Relaxed surfaces of AgCd7Mg8Te16 (Pm)

Miller indices refer to the conventional cell with roughly a = 15.9 Å, b = 9.2 Å, c = 7.5 Å, beta = 90.0°. A slab's termination, or an adsorbate's site, needn't be the most stable one. Unless it was free, the lattice is the bulk crystal's, which may come from another functional.

A (100) slab (1 Ag, 7 Cd, 8 Mg and 16 Te atoms), relaxed in r2SCAN with the first 16 atoms held:
32
Lattice="7.5418 0 0 0 9.156 0 0 0 27.6328" pbc="T T F"
Te 4.709 2.276 11.14
Te 4.709 6.88 11.14
Mg 7.513 2.268 11.198
Mg 7.513 6.888 11.198
Te 0.869 0 12.528
Cd 3.689 0 12.528
Te 0.904 4.578 12.474
Cd 3.751 4.578 12.492
Te 4.725 0 15.146
Ag 7.5 0 15.175
Cd 0.015 4.578 15.17
Te 4.706 4.578 15.163
Te 0.987 2.249 16.474
Mg 3.787 2.271 16.454
Te 0.987 6.907 16.474
Mg 3.787 6.885 16.454
Te 4.426 0 7.014
Te 4.425 4.578 7.02
Cd 6.978 0 7.889
Cd 6.978 4.578 7.892
Te 0.907 2.288 8.549
Mg 3.781 2.286 8.462
Te 0.907 6.868 8.549
Mg 3.781 6.87 8.462
Te 4.766 2.29 19.087
Te 4.766 6.866 19.087
Mg 0.102 2.286 19.162
Mg 0.102 6.87 19.162
Cd 3.296 4.578 19.743
Cd 3.302 0 19.751
Te 0.745 0 20.615
Te 0.742 4.578 20.616

A (010) slab (2 Ag, 14 Cd, 16 Mg and 32 Te atoms), relaxed in r2SCAN with the first 32 atoms held:
64
Lattice="7.5418 0 0 -0.0842 15.9052 0 0 0 30.4236" pbc="T T F"
Te 0.869 2.616 11.778
Cd 3.689 2.615 11.778
Te 4.654 7.935 11.778
Cd 7.497 7.944 11.778
Te 0.883 10.624 11.778
Cd 3.728 10.616 11.778
Te 4.641 15.903 11.778
Ag 7.416 15.874 11.778
Mg 7.513 3.946 14.046
Te 0.903 14.575 14.027
Mg 3.702 14.595 14.049
Te 4.709 4.004 14.054
Te 0.932 6.583 14.067
Mg 3.734 6.623 14.065
Mg -0.035 11.947 14.063
Te 4.703 11.975 14.068
Te 0.904 2.67 16.356
Cd 3.751 2.652 16.356
Te 4.65 7.934 16.356
Cd 7.492 7.942 16.356
Te 0.878 10.625 16.356
Cd 3.722 10.618 16.356
Cd -0.069 15.88 16.356
Te 4.622 15.886 16.356
Te 0.932 6.583 18.645
Mg 3.734 6.623 18.647
Mg -0.035 11.947 18.649
Te 4.703 11.975 18.644
Mg 7.513 3.946 18.666
Te 4.709 4.004 18.658
Te 0.903 14.575 18.685
Mg 3.702 14.595 18.663
Te 4.572 7.787 7.024
Te 0.802 10.763 7.023
Te 0.851 2.76 7.073
Te 4.586 15.737 7.068
Cd 3.443 2.181 7.809
Cd 7.151 8.394 7.77
Cd 3.381 10.154 7.767
Cd 7.237 0.405 7.915
Mg 0.024 3.933 9.447
Mg 3.773 6.648 9.425
Mg 0.001 11.895 9.426
Mg 3.761 14.593 9.449
Te 4.734 4.006 9.509
Te 0.945 6.601 9.476
Te 4.718 11.944 9.472
Te 0.952 14.522 9.604
Ag 7.53 0 20.937
Te 4.745 0.057 20.875
Te 4.662 7.944 20.933
Te 0.908 10.641 20.926
Te 0.88 2.677 20.976
Cd 0.006 7.911 21.027
Cd 3.791 10.676 21.034
Cd 3.739 2.719 21.056
Mg 7.211 12.504 22.56
Mg 3.481 14.185 22.615
Mg 7.192 4.46 22.684
Mg 3.407 6.208 22.693
Te 0.923 14.812 23.268
Te 4.634 3.904 23.445
Te 4.693 11.887 23.407
Te 0.855 6.779 23.45

A (110) slab (2 Ag, 14 Cd, 16 Mg and 32 Te atoms), relaxed in r2SCAN with the first 32 atoms held:
64
Lattice="7.5418 0 0 -0.0842 18.3523 0 0 0 27.6728" pbc="T T F"
Te 0.932 2.279 11.222
Mg 3.734 2.313 11.2
Te 0.878 6.925 11.189
Cd 3.722 6.918 11.193
Te 0.903 11.51 11.236
Mg 3.702 11.516 11.208
Te 0.784 16.052 11.217
Cd 3.604 16.051 11.217
Te 4.709 0.038 12.497
Te 4.65 4.592 12.532
Cd 7.492 4.599 12.527
Mg -0.035 9.214 12.517
Te 4.703 9.236 12.499
Te 4.641 13.783 12.523
Ag 7.416 13.758 12.538
Mg 7.429 18.336 12.519
Te 0.903 13.754 15.135
Mg 3.702 13.782 15.144
Te 0.904 0.03 15.158
Cd 3.751 0.015 15.167
Te 0.932 4.563 15.189
Mg 3.734 4.599 15.171
Te 0.883 9.208 15.157
Cd 3.728 9.201 15.161
Te 4.709 2.335 16.487
Mg 7.513 2.288 16.523
Te 4.654 6.877 16.499
Cd 7.497 6.885 16.494
Mg -0.035 11.494 16.477
Te 4.703 11.52 16.468
Cd -0.069 16.046 16.503
Te 4.622 16.052 16.499
Te 0.673 4.63 7.014
Te 0.634 13.812 7.022
Te 0.651 18.325 7.037
Te 0.703 9.172 7.066
Mg 3.267 0.007 7.894
Cd 3.227 4.598 7.896
Mg 3.243 9.2 7.898
Cd 3.192 13.788 7.9
Cd 0.075 2.295 8.478
Mg 0.004 6.894 8.498
Te 4.674 6.919 8.498
Cd 0.032 11.505 8.516
Mg -0.044 16.068 8.527
Te 4.627 16.103 8.531
Te 4.658 2.294 8.556
Te 4.626 11.482 8.561
Te 0.9 11.5 19.123
Te 0.96 16.067 19.144
Te 0.825 2.276 19.177
Cd 3.742 2.3 19.203
Te 0.898 6.865 19.193
Mg 3.771 6.905 19.189
Cd 3.853 11.525 19.213
Mg 3.828 16.11 19.202
Ag 6.98 18.252 19.699
Mg 7.013 4.574 19.826
Cd 7.013 9.199 19.807
Mg 7.09 13.805 19.823
Te 4.461 4.637 20.647
Te 4.575 0.056 20.654
Te 4.452 9.176 20.669
Te 4.546 13.837 20.665

A (210) slab (2 Ag, 14 Cd, 16 Mg and 32 Te atoms), relaxed in r2SCAN with the first 24 atoms held:
64
Lattice="7.5418 0 0 -0.0842 24.2549 0 0 0 25.4669" pbc="T T F"
Te 4.641 10.428 10.727
Ag 7.416 10.41 10.749
Te 4.57 22.546 10.739
Cd 7.412 22.552 10.732
Te 0.878 3.511 11.71
Cd 3.722 3.506 11.715
Te 0.82 15.637 11.712
Cd 3.667 15.625 11.725
Te 4.703 6.124 12.192
Mg 7.506 6.109 12.216
Te 4.624 18.25 12.214
Mg 7.429 18.217 12.263
Te 0.903 11.256 13.205
Mg 3.702 11.285 13.204
Mg 3.649 23.412 13.229
Te 0.848 23.387 13.261
Te 4.65 1.746 13.742
Cd 7.492 1.752 13.735
Te 4.622 13.874 13.742
Cd 7.473 13.869 13.747
Te 0.883 6.967 14.712
Cd 3.728 6.962 14.718
Te 0.784 19.058 14.754
Cd 3.604 19.058 14.755
Te 0.798 4.182 7.094
Te 0.668 16.23 7.097
Te 4.561 7.098 7.595
Te 4.428 19.175 7.619
Mg 3.341 4.692 7.873
Mg 3.202 16.764 7.907
Cd 7.138 6.371 8.263
Cd 6.996 18.415 8.257
Te 0.634 24.148 8.533
Te 0.556 12.002 8.567
Mg 0.043 2.505 9.183
Te 4.715 2.653 9.172
Mg 7.442 14.611 9.244
Te 4.577 14.718 9.173
Cd 3.283 0.263 9.317
Cd 3.126 12.307 9.374
Mg 3.735 7.827 10.133
Te 0.922 7.849 10.247
Te 0.822 19.896 10.24
Mg 3.655 19.937 10.166
Te 4.712 9.61 15.199
Te 4.606 21.721 15.223
Mg 0 9.586 15.291
Mg 7.442 21.664 15.329
Cd 7.054 5.002 16.137
Ag 7.067 16.99 16.101
Te 1.063 14.773 16.196
Te 0.945 2.607 16.276
Mg 3.817 2.761 16.27
Mg 3.927 14.976 16.254
Te 4.489 5.369 16.921
Te 4.606 17.599 16.909
Cd 3.413 11.135 17.191
Cd 3.264 23.178 17.235
Mg 7.216 12.79 17.545
Mg 7.111 0.578 17.589
Te 0.844 10.35 17.82
Te 0.694 22.421 17.865
Te 4.672 13.29 18.349
Te 4.573 1.104 18.376
